Relaxed surfaces of Si4Ti3GeAl (I41/amd)

Miller indices refer to the conventional cell with roughly a = 3.6 Å, c = 81.5 Å. A slab's termination, or an adsorbate's site, needn't be the most stable one. Unless it was free, the lattice is the bulk crystal's, which may come from another functional.

A (1 1 18) slab (16 Al, 16 Ge, 64 Si and 48 Ti atoms), relaxed in r2SCAN:
144
Lattice="5.0778 0 0 0 46.9636 0 0 0 21.6883" pbc="T T F"
Ge 2.377 14.557 7.131
Ge 1.431 38.039 7.131
Ge 1.47 6.624 7.218
Si 0.06 19.499 7.241
Ge 2.338 30.106 7.218
Si 3.749 42.981 7.241
Si 0.029 3.674 7.303
Si 3.758 11.616 7.265
Si 3.779 27.156 7.303
Si 0.05 35.098 7.265
Al 4.009 6.325 7.42
Al 4.908 14.274 7.358
Al 4.877 29.807 7.42
Al 3.978 37.755 7.358
Ti 1.259 17.059 7.528
Si 3.833 17.536 7.494
Si 1.309 22.237 7.531
Ti 2.55 40.54 7.528
Si 5.053 41.018 7.494
Si 2.5 45.719 7.531
Ti 1.247 1.131 7.634
Si 3.81 1.676 7.606
Ti 2.548 9.104 7.583
Si 5.038 9.612 7.587
Si 3.837 22.226 7.558
Ti 2.561 24.613 7.634
Si 5.076 25.158 7.606
Ti 1.26 32.586 7.583
Si 3.848 33.094 7.587
Si 5.05 45.708 7.558
Ti 2.558 3.96 7.723
Ti 1.231 11.869 7.694
Ti 1.251 27.442 7.723
Ti 2.577 35.35 7.694
Ti 2.576 19.881 7.768
Ti 1.233 43.363 7.768
Al 2.548 13.306 9.533
Ti 3.84 15.731 9.531
Al 1.261 36.788 9.533
Ti 5.046 39.212 9.531
Al 1.265 5.385 9.6
Ti 5.076 7.819 9.573
Si 1.24 10.243 9.648
Si 2.568 18.068 9.562
Al 2.543 28.867 9.6
Ti 3.81 31.301 9.573
Si 2.569 33.724 9.648
Si 1.24 41.55 9.562
Si 2.557 2.341 9.673
Ge 0.006 13.187 9.729
Si 1.302 21.038 9.749
Si 3.828 21.032 9.75
Ti 0.031 23.363 9.657
Si 1.251 25.823 9.673
Ge 3.802 36.668 9.729
Si 2.506 44.52 9.749
Si 5.058 44.514 9.75
Ti 3.777 46.845 9.657
Ge 3.805 5.273 9.789
Ti 3.801 10.755 9.812
Si 1.303 16.022 9.795
Ti 0.004 18.683 9.799
Ge 0.003 28.755 9.789
Ti 0.007 34.237 9.812
Si 2.506 39.504 9.795
Ti 3.804 42.165 9.799
Ti 5.07 2.837 9.855
Si 2.531 8.195 9.906
Ti 3.817 26.319 9.855
Si 1.278 31.677 9.906
Si 1.233 0.369 10.013
Si 2.575 23.851 10.013
Si 0.036 16.936 11.676
Si 3.772 40.418 11.676
Si 3.816 9.11 11.782
Ti 1.278 14.468 11.834
Si 5.07 32.592 11.782
Ti 2.531 37.95 11.834
Si 5.045 1.283 11.893
Ti 2.546 6.55 11.876
Ge 2.542 12.032 11.9
Si 3.841 19.749 11.94
Si 1.289 19.755 11.939
Ti 2.543 22.104 11.89
Si 3.842 24.765 11.893
Ti 1.262 30.032 11.876
Ge 1.266 35.514 11.9
Si 2.519 43.237 11.939
Si 5.045 43.231 11.94
Ti 1.265 45.586 11.89
Ge 1.263 4.119 11.959
Si 0.03 7.063 12.04
Si 3.79 14.964 12.016
Ti 2.57 17.424 12.031
Ge 2.545 27.601 11.959
Si 3.779 30.545 12.04
Si 0.018 38.446 12.016
Ti 1.238 40.905 12.031
Ti 1.271 9.487 12.115
Al 0.004 11.92 12.088
Si 0.029 22.719 12.126
Ti 2.537 32.968 12.115
Al 3.804 35.402 12.088
Si 3.779 46.2 12.126
Ti 2.507 1.575 12.157
Al 3.799 3.999 12.155
Ti 1.301 25.056 12.157
Al 0.009 27.481 12.155
Ti 0.037 20.906 13.92
Ti 3.771 44.388 13.92
Ti 0.038 5.437 13.994
Ti 3.79 13.345 13.966
Ti 3.77 28.919 13.994
Ti 0.019 36.827 13.966
Si 1.309 7.693 14.102
Ti 3.799 8.201 14.106
Si 2.537 15.629 14.083
Ti 0.022 16.174 14.055
Si 1.298 18.561 14.13
Si 2.499 31.175 14.102
Ti 0.009 31.683 14.106
Si 1.271 39.111 14.083
Ti 3.786 39.656 14.055
Si 2.511 42.043 14.13
Ti 0.011 0.247 14.16
Si 3.848 18.55 14.157
Si 1.295 23.251 14.194
Ti 3.798 23.729 14.16
Si 5.039 42.032 14.157
Si 2.514 46.733 14.194
Al 1.439 3.032 14.33
Al 2.338 10.98 14.268
Al 2.369 26.514 14.33
Al 1.47 34.462 14.268
Si 2.589 5.689 14.423
Si 1.24 13.631 14.386
Si 2.599 21.288 14.448
Si 1.219 29.171 14.423
Si 2.568 37.113 14.386
Si 1.21 44.77 14.448
Ge 4.877 10.681 14.471
Ge 4.009 34.163 14.471
Ge 3.97 2.748 14.557
Ge 4.916 26.23 14.557

A (1 1 18) slab with H added as an adsorbate (16 Al, 16 Ge, 1 H, 64 Si and 48 Ti atoms), relaxed in r2SCAN with the first 72 atoms held:
145
Lattice="5.0778 0 0 0 46.9636 0 0 0 21.6883" pbc="T T F"
Ge 2.377 14.557 5.881
Ge 1.431 38.039 5.881
Ge 1.47 6.624 5.968
Si 3.758 11.616 6.015
Si 0.06 19.499 5.991
Ge 2.338 30.106 5.968
Si 0.05 35.098 6.015
Si 3.749 42.981 5.991
Si 0.029 3.674 6.053
Al 4.908 14.274 6.108
Si 3.779 27.156 6.053
Al 3.978 37.755 6.108
Al 4.009 6.325 6.17
Si 3.833 17.536 6.244
Al 4.877 29.807 6.17
Si 5.053 41.018 6.244
Ti 2.548 9.104 6.333
Si 5.038 9.612 6.337
Ti 1.259 17.059 6.278
Si 1.309 22.237 6.281
Si 3.837 22.226 6.308
Ti 1.26 32.586 6.333
Si 3.848 33.094 6.337
Ti 2.55 40.54 6.278
Si 2.5 45.719 6.281
Si 5.05 45.708 6.308
Ti 1.247 1.131 6.384
Si 3.81 1.676 6.356
Ti 1.231 11.869 6.444
Ti 2.561 24.613 6.384
Si 5.076 25.158 6.356
Ti 2.577 35.35 6.444
Ti 2.558 3.96 6.473
Ti 2.576 19.881 6.518
Ti 1.251 27.442 6.473
Ti 1.233 43.363 6.518
Ti 5.076 7.819 8.323
Al 2.548 13.306 8.283
Ti 3.84 15.731 8.281
Si 2.568 18.068 8.312
Ti 3.81 31.301 8.323
Al 1.261 36.788 8.283
Ti 5.046 39.212 8.281
Si 1.24 41.55 8.312
Si 2.557 2.341 8.423
Al 1.265 5.385 8.35
Si 1.24 10.243 8.398
Ti 0.031 23.363 8.407
Si 1.251 25.823 8.423
Al 2.543 28.867 8.35
Si 2.569 33.724 8.398
Ti 3.777 46.845 8.407
Ge 3.805 5.273 8.539
Ge 0.006 13.187 8.479
Si 1.303 16.022 8.545
Ti 0.004 18.683 8.549
Si 1.302 21.038 8.499
Si 3.828 21.032 8.5
Ge 0.003 28.755 8.539
Ge 3.802 36.668 8.479
Si 2.506 39.504 8.545
Ti 3.804 42.165 8.549
Si 2.506 44.52 8.499
Si 5.058 44.514 8.5
Ti 5.07 2.837 8.605
Ti 3.801 10.755 8.562
Ti 3.817 26.319 8.605
Ti 0.007 34.237 8.562
Si 2.531 8.195 8.656
Si 1.278 31.677 8.656
Si 1.233 0.369 8.763
Si 2.575 23.851 8.763
Si 0.034 16.933 10.426
Si 3.775 40.416 10.425
Si 3.804 9.102 10.534
Si 5.069 32.589 10.533
Ti 2.529 6.545 10.63
Ge 2.539 12.028 10.643
Ti 1.277 14.465 10.579
Ti 2.541 22.103 10.64
Si 3.841 24.765 10.644
Ti 1.264 30.03 10.625
Ge 1.266 35.511 10.644
Ti 2.529 37.948 10.581
Ti 1.272 45.586 10.635
Si 5.065 1.299 10.676
Ge 1.247 4.112 10.732
Si 3.841 19.746 10.688
Si 1.289 19.751 10.692
Ge 2.545 27.603 10.704
Si 2.524 43.232 10.694
Si 5.05 43.229 10.684
Al 3.778 4.016 10.816
Si 0.01 7.045 10.789
Al 0.001 11.919 10.834
Si 3.791 14.957 10.765
Ti 2.57 17.419 10.78
Si 3.78 30.541 10.79
Al 3.803 35.403 10.83
Si 0.015 38.438 10.763
Ti 1.241 40.902 10.779
Ti 2.522 1.583 10.889
Ti 1.254 9.476 10.869
Si 0.028 22.718 10.877
Ti 1.3 25.057 10.907
Al 0.009 27.479 10.9
Ti 2.538 32.967 10.866
Si 3.818 46.199 10.887
Ti 5.072 5.389 12.733
Ti 3.78 13.335 12.715
Ti 0.033 20.905 12.67
Ti 3.772 28.914 12.742
Ti 0.018 36.822 12.713
Ti 3.78 44.376 12.669
Si 1.258 7.659 12.845
Ti 3.748 8.17 12.848
Si 2.533 15.621 12.828
Ti 0.018 16.17 12.804
Si 1.27 39.102 12.827
Ti 3.784 39.649 12.802
Si 3.847 18.548 12.902
Si 1.295 18.556 12.883
Si 1.292 23.252 12.947
Ti 3.797 23.725 12.911
Si 2.5 31.167 12.853
Ti 0.01 31.679 12.857
Si 2.511 42.04 12.883
Si 5.034 42.027 12.894
Si 2.533 46.715 12.877
Ti 0.041 0.339 13.003
Al 2.313 10.985 13.014
Al 1.473 34.464 13.014
Al 1.292 2.796 13.144
Si 1.23 13.627 13.132
Al 2.373 26.507 13.074
Si 2.569 37.106 13.132
Ge 3.811 2.937 13.192
Si 2.548 5.633 13.168
Ge 4.853 10.654 13.204
Si 2.595 21.287 13.198
Si 1.219 29.164 13.173
Ge 4.015 34.158 13.207
Si 1.213 44.777 13.203
Ge 4.918 26.231 13.302
H 1.035 1.395 14.18

A (1 1 18) slab with H added as an adsorbate (16 Al, 16 Ge, 1 H, 64 Si and 48 Ti atoms), relaxed in r2SCAN with the first 72 atoms held:
145
Lattice="5.0778 0 0 0 46.9636 0 0 0 21.6883" pbc="T T F"
Ge 2.377 14.557 5.881
Ge 1.431 38.039 5.881
Ge 1.47 6.624 5.968
Si 3.758 11.616 6.015
Si 0.06 19.499 5.991
Ge 2.338 30.106 5.968
Si 0.05 35.098 6.015
Si 3.749 42.981 5.991
Si 0.029 3.674 6.053
Al 4.908 14.274 6.108
Si 3.779 27.156 6.053
Al 3.978 37.755 6.108
Al 4.009 6.325 6.17
Si 3.833 17.536 6.244
Al 4.877 29.807 6.17
Si 5.053 41.018 6.244
Ti 2.548 9.104 6.333
Si 5.038 9.612 6.337
Ti 1.259 17.059 6.278
Si 1.309 22.237 6.281
Si 3.837 22.226 6.308
Ti 1.26 32.586 6.333
Si 3.848 33.094 6.337
Ti 2.55 40.54 6.278
Si 2.5 45.719 6.281
Si 5.05 45.708 6.308
Ti 1.247 1.131 6.384
Si 3.81 1.676 6.356
Ti 1.231 11.869 6.444
Ti 2.561 24.613 6.384
Si 5.076 25.158 6.356
Ti 2.577 35.35 6.444
Ti 2.558 3.96 6.473
Ti 2.576 19.881 6.518
Ti 1.251 27.442 6.473
Ti 1.233 43.363 6.518
Ti 5.076 7.819 8.323
Al 2.548 13.306 8.283
Ti 3.84 15.731 8.281
Si 2.568 18.068 8.312
Ti 3.81 31.301 8.323
Al 1.261 36.788 8.283
Ti 5.046 39.212 8.281
Si 1.24 41.55 8.312
Si 2.557 2.341 8.423
Al 1.265 5.385 8.35
Si 1.24 10.243 8.398
Ti 0.031 23.363 8.407
Si 1.251 25.823 8.423
Al 2.543 28.867 8.35
Si 2.569 33.724 8.398
Ti 3.777 46.845 8.407
Ge 3.805 5.273 8.539
Ge 0.006 13.187 8.479
Si 1.303 16.022 8.545
Ti 0.004 18.683 8.549
Si 1.302 21.038 8.499
Si 3.828 21.032 8.5
Ge 0.003 28.755 8.539
Ge 3.802 36.668 8.479
Si 2.506 39.504 8.545
Ti 3.804 42.165 8.549
Si 2.506 44.52 8.499
Si 5.058 44.514 8.5
Ti 5.07 2.837 8.605
Ti 3.801 10.755 8.562
Ti 3.817 26.319 8.605
Ti 0.007 34.237 8.562
Si 2.531 8.195 8.656
Si 1.278 31.677 8.656
Si 1.233 0.369 8.763
Si 2.575 23.851 8.763
Si 0.036 16.935 10.426
Si 3.761 40.405 10.44
Si 3.818 9.108 10.532
Si 5.073 32.59 10.533
Si 5.045 1.286 10.642
Ti 2.546 6.549 10.625
Ge 2.543 12.031 10.644
Ti 1.28 14.466 10.581
Ti 2.542 22.104 10.64
Si 3.842 24.765 10.644
Ti 1.267 30.03 10.625
Ge 1.281 35.505 10.642
Ti 2.544 37.936 10.572
Si 5.038 43.256 10.641
Ti 1.268 45.591 10.647
Ge 1.265 4.122 10.704
Si 3.841 19.747 10.689
Si 1.291 19.751 10.693
Ge 2.547 27.604 10.705
Si 2.514 43.233 10.703
Si 0.03 7.061 10.79
Al 0.005 11.922 10.831
Si 3.793 14.96 10.764
Ti 2.571 17.42 10.78
Si 3.783 30.541 10.789
Al 3.818 35.391 10.836
Si 0.025 38.429 10.751
Ti 1.214 40.909 10.799
Ti 2.509 1.576 10.905
Al 3.802 3.998 10.901
Ti 1.272 9.486 10.866
Si 0.029 22.718 10.877
Ti 1.301 25.058 10.907
Al 0.01 27.48 10.901
Ti 2.541 32.963 10.858
Si 3.785 46.201 10.879
Ti 0.04 5.435 12.74
Ti 3.789 13.342 12.714
Ti 0.035 20.906 12.67
Ti 3.774 28.917 12.742
Ti 0.04 36.82 12.711
Ti 3.786 44.383 12.676
Si 2.538 15.625 12.828
Ti 0.023 16.172 12.803
Si 1.309 39.07 12.785
Ti 3.837 39.693 12.849
Ti 0.026 0.249 12.91
Si 1.31 7.687 12.853
Ti 3.801 8.2 12.857
Si 3.849 18.549 12.903
Si 1.298 18.557 12.884
Si 1.293 23.253 12.948
Ti 3.798 23.726 12.911
Si 2.502 31.172 12.851
Ti 0.012 31.679 12.856
Si 2.504 42.058 12.863
Si 5.063 42.075 12.927
Si 2.53 46.749 12.944
Al 2.335 10.984 13.013
Al 1.473 34.445 13.009
Al 1.446 3.035 13.076
Si 1.238 13.628 13.134
Al 2.375 26.51 13.074
Si 2.605 37.1 13.134
Si 2.593 5.687 13.174
Ge 4.871 10.678 13.209
Si 2.597 21.288 13.198
Si 1.222 29.168 13.173
Ge 4.016 34.163 13.226
Si 1.23 44.799 13.228
Ge 3.978 2.752 13.305
Ge 4.92 26.231 13.302
H 4.903 40.886 14.007

A (1 1 18) slab with H added as an adsorbate (16 Al, 16 Ge, 1 H, 64 Si and 48 Ti atoms), relaxed in r2SCAN with the first 72 atoms held:
145
Lattice="5.0778 0 0 0 46.9636 0 0 0 21.6883" pbc="T T F"
Ge 2.377 14.557 5.881
Ge 1.431 38.039 5.881
Ge 1.47 6.624 5.968
Si 3.758 11.616 6.015
Si 0.06 19.499 5.991
Ge 2.338 30.106 5.968
Si 0.05 35.098 6.015
Si 3.749 42.981 5.991
Si 0.029 3.674 6.053
Al 4.908 14.274 6.108
Si 3.779 27.156 6.053
Al 3.978 37.755 6.108
Al 4.009 6.325 6.17
Si 3.833 17.536 6.244
Al 4.877 29.807 6.17
Si 5.053 41.018 6.244
Ti 2.548 9.104 6.333
Si 5.038 9.612 6.337
Ti 1.259 17.059 6.278
Si 1.309 22.237 6.281
Si 3.837 22.226 6.308
Ti 1.26 32.586 6.333
Si 3.848 33.094 6.337
Ti 2.55 40.54 6.278
Si 2.5 45.719 6.281
Si 5.05 45.708 6.308
Ti 1.247 1.131 6.384
Si 3.81 1.676 6.356
Ti 1.231 11.869 6.444
Ti 2.561 24.613 6.384
Si 5.076 25.158 6.356
Ti 2.577 35.35 6.444
Ti 2.558 3.96 6.473
Ti 2.576 19.881 6.518
Ti 1.251 27.442 6.473
Ti 1.233 43.363 6.518
Ti 5.076 7.819 8.323
Al 2.548 13.306 8.283
Ti 3.84 15.731 8.281
Si 2.568 18.068 8.312
Ti 3.81 31.301 8.323
Al 1.261 36.788 8.283
Ti 5.046 39.212 8.281
Si 1.24 41.55 8.312
Si 2.557 2.341 8.423
Al 1.265 5.385 8.35
Si 1.24 10.243 8.398
Ti 0.031 23.363 8.407
Si 1.251 25.823 8.423
Al 2.543 28.867 8.35
Si 2.569 33.724 8.398
Ti 3.777 46.845 8.407
Ge 3.805 5.273 8.539
Ge 0.006 13.187 8.479
Si 1.303 16.022 8.545
Ti 0.004 18.683 8.549
Si 1.302 21.038 8.499
Si 3.828 21.032 8.5
Ge 0.003 28.755 8.539
Ge 3.802 36.668 8.479
Si 2.506 39.504 8.545
Ti 3.804 42.165 8.549
Si 2.506 44.52 8.499
Si 5.058 44.514 8.5
Ti 5.07 2.837 8.605
Ti 3.801 10.755 8.562
Ti 3.817 26.319 8.605
Ti 0.007 34.237 8.562
Si 2.531 8.195 8.656
Si 1.278 31.677 8.656
Si 1.233 0.369 8.763
Si 2.575 23.851 8.763
Si 0.039 16.935 10.426
Si 3.771 40.417 10.426
Si 3.817 9.107 10.533
Si 5.061 32.591 10.538
Si 5.045 1.283 10.644
Ti 2.545 6.548 10.626
Ge 2.543 12.031 10.644
Ti 1.281 14.467 10.581
Ti 2.551 22.108 10.637
Si 3.848 24.74 10.632
Ti 1.256 30.024 10.613
Ge 1.261 35.518 10.647
Ti 2.529 37.95 10.579
Ti 1.267 45.586 10.64
Ge 1.263 4.121 10.704
Si 1.296 19.754 10.691
Si 3.847 19.75 10.691
Ge 2.536 27.598 10.713
Si 2.518 43.234 10.693
Si 5.045 43.229 10.689
Si 0.028 7.06 10.79
Al 0.005 11.921 10.831
Si 3.794 14.96 10.765
Ti 2.574 17.422 10.782
Si 3.775 30.539 10.787
Al 3.8 35.4 10.838
Si 0.015 38.443 10.763
Ti 1.237 40.903 10.779
Ti 2.507 1.576 10.907
Al 3.8 3.997 10.9
Ti 1.271 9.486 10.866
Si 0.047 22.719 10.88
Ti 1.31 25.066 10.909
Al 5.069 27.457 10.889
Ti 2.53 32.967 10.862
Si 3.78 46.201 10.877
Ti 0.036 5.433 12.742
Ti 3.79 13.342 12.714
Ti 0.046 20.908 12.675
Ti 0.015 36.827 12.712
Ti 3.774 44.388 12.671
Si 2.539 15.623 12.829
Ti 0.025 16.174 12.804
Ti 3.828 28.94 12.756
Si 2.458 31.165 12.827
Si 1.269 39.107 12.825
Ti 3.784 39.655 12.804
Ti 0.011 0.244 12.911
Si 1.308 7.685 12.853
Ti 3.798 8.198 12.857
Si 1.3 18.56 12.88
Si 3.853 18.555 12.902
Ti 3.821 23.712 12.902
Ti 5.051 31.684 12.862
Si 2.51 42.04 12.884
Si 5.038 42.031 12.904
Si 2.515 46.735 12.947
Al 2.334 10.985 13.014
Si 1.309 23.272 12.969
Si 1.295 28.994 13.016
Al 1.459 34.469 13.02
Al 1.435 3.026 13.073
Si 1.239 13.628 13.134
Al 2.519 26.385 13.086
Si 2.567 37.11 13.131
Si 2.589 5.683 13.173
Ge 4.871 10.676 13.209
Si 2.606 21.298 13.196
Ge 3.994 34.166 13.224
Si 1.213 44.77 13.198
Ge 3.969 2.75 13.303
Ge 5.054 26.216 13.368
H 0.042 29.913 13.852
